Relaxed structures from a DFT study of Si on N's site in AlN (P63mc)

They can include metastable forms, forms that only their symmetry keeps from distorting, and reference structures, such as a clean host or a free molecule. Many lattices were held, and may come from another functional. Learned potentials proposed many of the starting structures, and made any amorphous part.

A supercell with the defect (80 Al, 79 N and 1 Si atoms, charge +2, net moment 3 μB), relaxed in HSE06:
160
Lattice="-12.4285 0 0 6.2142 -5.3817 9.9579 -1.5536 13.4542 0" pbc="T T T"
Al -12.435 1.775 0.009
Al -6.215 1.794 0.016
Al -3.111 1.801 0.024
Al -4.662 4.479 0.004
Al -6.198 7.17 0.004
Al -3.124 7.17 0.004
Al -7.76 9.883 0.017
Al -4.662 9.87 0.009
Al -1.561 9.883 0.014
Al -12.425 12.561 0.011
Al -9.321 12.559 0.015
Al -6.21 12.564 0.013
Al -3.116 12.557 0.011
Al -10.875 6.279 1.659
N -10.874 4.422 1.798
N -9.268 7.208 1.797
N -0.052 7.208 1.797
N -10.872 -0.901 1.905
N -7.767 -0.902 1.911
N -4.656 -0.891 1.909
N -1.561 -0.898 1.906
N -9.316 1.783 1.899
N -6.215 1.794 1.913
N -3.109 1.8 1.917
N -0.002 1.784 1.905
N -7.774 4.487 1.9
N -4.661 4.481 1.907
N -1.547 4.488 1.901
N -6.21 7.174 1.897
N -3.111 7.176 1.898
N -10.875 9.857 1.896
N -7.764 9.873 1.909
N -4.661 9.87 1.905
N -1.557 9.872 1.905
Al -10.873 0.89 2.485
Al -7.761 0.891 2.493
Al -4.66 0.901 2.502
Al -1.563 0.893 2.492
Al -9.318 3.574 2.466
Al -6.215 3.585 2.495
Al -3.107 3.588 2.497
Al -0.003 3.576 2.469
Al -7.76 6.28 2.468
Al -4.661 6.274 2.479
Al -1.561 6.281 2.468
Al -9.316 8.978 2.471
Al -6.211 8.97 2.485
Al -3.11 8.972 2.485
Al -0.006 8.979 2.472
Al -10.875 11.658 2.491
Al -7.76 11.67 2.493
Al -4.665 11.662 2.499
Al -1.557 11.668 2.485
Si 1.551 6.274 4.077
N -9.322 -1.8 4.39
N -6.197 -1.772 4.396
N -3.116 -1.795 4.403
N -0.009 -1.77 4.383
N -7.748 0.88 4.396
N -4.659 0.905 4.41
N -1.578 0.886 4.396
N 1.555 0.891 4.389
N -9.298 3.535 4.378
N -0.024 3.537 4.379
N -6.219 3.585 4.402
N -3.102 3.589 4.403
N -7.721 6.282 4.38
N -4.661 6.269 4.377
N -1.601 6.284 4.379
N -9.293 9.018 4.382
N -6.212 8.966 4.389
N -3.109 8.971 4.391
N -0.031 9.019 4.383
Al -7.766 -0.91 4.972
Al -4.653 -0.88 4.995
Al -1.565 -0.9 4.974
Al 1.554 -0.904 4.979
Al -9.295 1.734 4.973
Al -0.026 1.734 4.972
Al -6.209 1.791 4.992
Al -3.114 1.797 4.992
Al -7.768 4.481 4.983
Al -4.661 4.482 4.971
Al -1.554 4.484 4.984
Al -6.165 7.179 4.98
Al -3.157 7.182 4.979
Al -7.729 9.915 4.974
Al -4.662 9.868 4.978
Al -1.59 9.922 4.979
Al 1.553 9.875 4.992
Al 1.554 4.126 5.12
Al -9.023 7.353 5.12
Al -0.302 7.357 5.122
N -6.215 -3.597 6.87
N -3.106 -3.6 6.873
N 0.001 -3.588 6.877
N 3.106 -3.592 6.886
N -7.775 -0.906 6.868
N -4.659 -0.891 6.919
N -1.547 -0.904 6.869
N 1.553 -0.899 6.877
N -6.21 1.791 6.916
N -3.111 1.793 6.917
N 0.004 1.796 6.868
N 3.103 1.796 6.869
N -7.779 4.492 6.877
N -4.66 4.497 6.867
N -1.542 4.493 6.878
N 1.554 4.455 6.929
N -9.299 7.191 6.929
N -6.215 7.173 6.878
N -3.104 7.174 6.876
N -0.024 7.193 6.931
Al -6.231 -1.804 7.449
Al -3.088 -1.811 7.447
Al -7.784 0.88 7.446
Al -1.538 0.881 7.447
Al -6.213 3.61 7.444
Al -3.108 3.611 7.445
Al 0.003 -1.793 7.474
Al 3.102 -1.792 7.472
Al -4.66 0.898 7.492
Al 1.553 0.891 7.467
Al -0.026 3.571 7.508
Al 3.132 3.571 7.508
Al -7.745 6.268 7.511
Al -4.659 6.284 7.476
Al -1.577 6.269 7.512
Al 1.552 6.279 7.469
Al -6.212 8.969 7.472
Al -3.105 8.968 7.474
Al -0.001 9.003 7.516
Al 3.104 8.999 7.512
N -6.244 -1.821 9.34
N -3.077 -1.822 9.339
N -1.519 0.882 9.338
N 4.626 0.882 9.337
N -6.222 3.629 9.336
N -3.099 3.629 9.338
N -4.662 -4.484 9.37
N -1.544 -4.492 9.371
N 1.555 -4.477 9.393
N 4.651 -4.484 9.39
N 0.004 -1.799 9.372
N 3.102 -1.797 9.371
N 1.553 0.892 9.365
N -0.006 3.584 9.388
N 3.112 3.586 9.388
N -7.769 6.286 9.389
N -4.659 6.287 9.371
N -1.552 6.284 9.391
N 1.55 6.278 9.362
N -4.661 0.898 9.508
Al -4.66 -1.019 9.849
Al -6.318 1.856 9.848
Al -3.003 1.856 9.849
Al -3.095 -3.61 9.956
Al -1.543 -0.906 9.951
Al 4.649 -0.905 9.952
Al -4.661 4.499 9.951

A supercell with the defect (80 Al, 79 N and 1 Si atoms, charge +2, net moment 1 μB), relaxed in HSE06:
160
Lattice="-12.4285 0 0 6.2142 -5.3817 9.9579 -1.5536 13.4542 0" pbc="T T T"
Al -9.308 1.759 0.003
Al -6.219 1.8 0.035
Al -3.105 1.797 0.029
Al -4.651 4.483 0.016
Al -1.553 4.472 0.006
Al -3.092 7.179 0.011
Al -10.87 9.875 0.009
Al -7.748 9.881 0.008
Al -4.654 9.868 0.003
Al -1.557 9.864 0.013
Al -3.122 12.543 0.006
Al -12.439 12.551 0.005
Al -9.331 12.556 0.032
Al -6.216 12.566 0.011
Al -10.767 6.195 1.561
N -10.855 4.359 1.716
N -9.227 7.203 1.742
N -10.878 -0.915 1.899
N -7.771 -0.906 1.929
N -4.655 -0.893 1.918
N -1.555 -0.915 1.902
N -9.31 1.767 1.901
N -6.214 1.794 1.935
N -3.101 1.796 1.928
N -0.004 1.773 1.889
N -7.761 4.482 1.891
N -4.65 4.484 1.92
N -1.532 4.499 1.906
N -6.185 7.172 1.885
N -3.045 7.168 1.908
N -10.88 9.84 1.904
N -1.522 9.824 1.907
N -7.757 9.863 1.9
N -4.645 9.857 1.901
Al 0.013 3.569 2.45
N 0.235 7.042 2.387
Al -10.874 0.881 2.477
Al -7.759 0.888 2.51
Al -4.658 0.899 2.51
Al -1.553 0.883 2.489
Al -9.311 3.567 2.451
Al -6.208 3.586 2.504
Al -3.094 3.59 2.502
Al -7.747 6.279 2.456
Al -4.637 6.282 2.484
Al -9.312 8.963 2.458
Al -6.203 8.964 2.481
Al -3.094 8.964 2.504
Al -10.881 11.65 2.496
Al -1.552 11.648 2.488
Al -7.761 11.658 2.489
Al -4.661 11.653 2.494
Al -1.536 6.255 2.583
Al 0.025 8.977 2.588
Si 1.216 6.452 3.909
N -9.332 -1.792 4.391
N -6.208 -1.785 4.395
N -3.119 -1.793 4.398
N -0.027 -1.747 4.381
N -7.747 0.891 4.43
N -4.664 0.907 4.442
N -1.57 0.9 4.391
N 1.553 0.891 4.378
N -9.302 3.542 4.355
N -6.219 3.583 4.427
N -3.104 3.599 4.405
N -0.032 3.553 4.356
N -7.761 6.289 4.362
N -4.695 6.286 4.379
N -9.325 9.018 4.363
N -6.226 8.967 4.381
N -3.127 8.983 4.405
N -1.673 6.3 4.464
N -0.092 9.112 4.462
Al -7.776 -0.916 4.961
Al -4.661 -0.901 4.977
Al -1.571 -0.883 4.966
Al 1.545 -0.897 4.978
Al -9.319 1.764 4.961
Al -6.212 1.796 5.009
Al -3.098 1.81 4.975
Al -0.008 1.765 4.959
Al 1.554 4.304 4.963
Al -7.787 4.493 4.954
Al -4.658 4.502 4.963
Al -1.555 4.501 5
Al -6.217 7.181 4.976
Al -3.2 7.197 5.015
Al -9.192 7.284 5
Al -7.759 9.885 4.964
Al -4.683 9.866 4.975
Al 1.528 9.884 5.011
Al -1.63 9.961 5.018
Al -0.33 7.411 5.214
N 1.549 4.501 6.837
N -6.231 -3.611 6.86
N -3.12 -3.609 6.869
N -0.029 -3.566 6.913
N 3.092 -3.588 6.905
N -7.784 -0.918 6.857
N -4.658 -0.92 6.903
N -1.549 -0.895 6.861
N 1.551 -0.893 6.883
N -3.086 1.804 6.901
N 0.019 1.808 6.857
N 3.096 1.805 6.859
N -7.79 4.5 6.852
N -4.654 4.512 6.859
N -1.542 4.502 6.889
N -9.348 7.176 6.858
N -6.238 7.169 6.877
N -3.136 7.187 6.908
N -0.077 7.229 7.024
N -6.197 1.787 7.057
Al -6.245 -1.825 7.429
Al -3.073 -1.828 7.429
Al -7.841 0.848 7.416
Al -4.582 0.852 7.419
Al -1.509 0.889 7.429
Al -3.102 3.624 7.438
Al -6.216 3.683 7.412
Al -0.001 -1.778 7.488
Al 3.093 -1.798 7.482
Al 1.554 0.899 7.467
Al -0.001 3.594 7.466
Al 3.103 3.596 7.464
Al -7.789 6.283 7.475
Al -4.68 6.297 7.488
Al -1.605 6.279 7.538
Al 1.512 6.297 7.456
Al -6.227 8.963 7.465
Al -3.12 8.974 7.497
Al 3.086 8.974 7.482
Al -0.025 9.027 7.551
N -6.257 -1.838 9.314
N -3.052 -1.841 9.313
N -1.489 0.879 9.314
N 4.647 0.873 9.335
Al -6.229 1.808 9.328
N -6.208 3.622 9.332
N -3.098 3.637 9.325
N -4.663 -4.491 9.366
N -1.543 -4.497 9.391
N 1.551 -4.462 9.426
N 4.644 -4.504 9.374
N 0.016 -1.793 9.384
N 3.113 -1.793 9.384
N 1.585 0.895 9.369
N 0.01 3.588 9.361
N 3.115 3.584 9.361
N -7.779 6.269 9.37
N -4.669 6.278 9.383
N -1.566 6.283 9.416
N 1.544 6.272 9.359
N -4.617 0.869 9.482
Al -4.653 -1.087 9.805
Al -2.95 1.873 9.821
Al -1.532 -0.907 9.944
Al 0.042 1.793 9.949
Al -6.23 -3.625 9.952
